Relaxed crystal structures

KBBr3 (P21/c), relaxed in r2SCAN:
{"group": "P2_1/c", "cell": {"a": 7.095, "b": 7.766, "c": 12.524, "beta": 123.3}, "sites": [["K", "4e", 0.2143, 0.086, 0.2504], ["B", "4e", 0.0778, 0.5862, 0.0449], ["Br", "4e", 0.1276, 0.2183, 0.9615], ["Br", "4e", 0.2654, 0.6922, 0.9807], ["Br", "4e", 0.2976, 0.5226, 0.2347]]}

Sr5(BO3)3Br (C2221), relaxed in r2SCAN:
{"group": "C222_1", "cell": {"a": 10.052, "b": 14.142, "c": 7.584}, "sites": [["Sr", "4a", 0.2423, 0, 0], ["Sr", "4b", 0, 0.3631, 0.25], ["Sr", "4b", 0, 0.6355, 0.25], ["Sr", "8c", 0.1375, 0.1305, 0.4282], ["B", "4a", 0.627, 0, 0], ["B", "8c", 0.1947, 0.2113, 0.0278], ["O", "4a", 0.4887, 0, 0], ["O", "8c", 0.1174, 0.1469, 0.1166], ["O", "8c", 0.1429, 0.2988, 0.986], ["O", "8c", 0.1738, 0.3112, 0.4856], ["O", "8c", 0.1918, 0.498, 0.8399], ["Br", "4b", 0, 0.9378, 0.25]]}
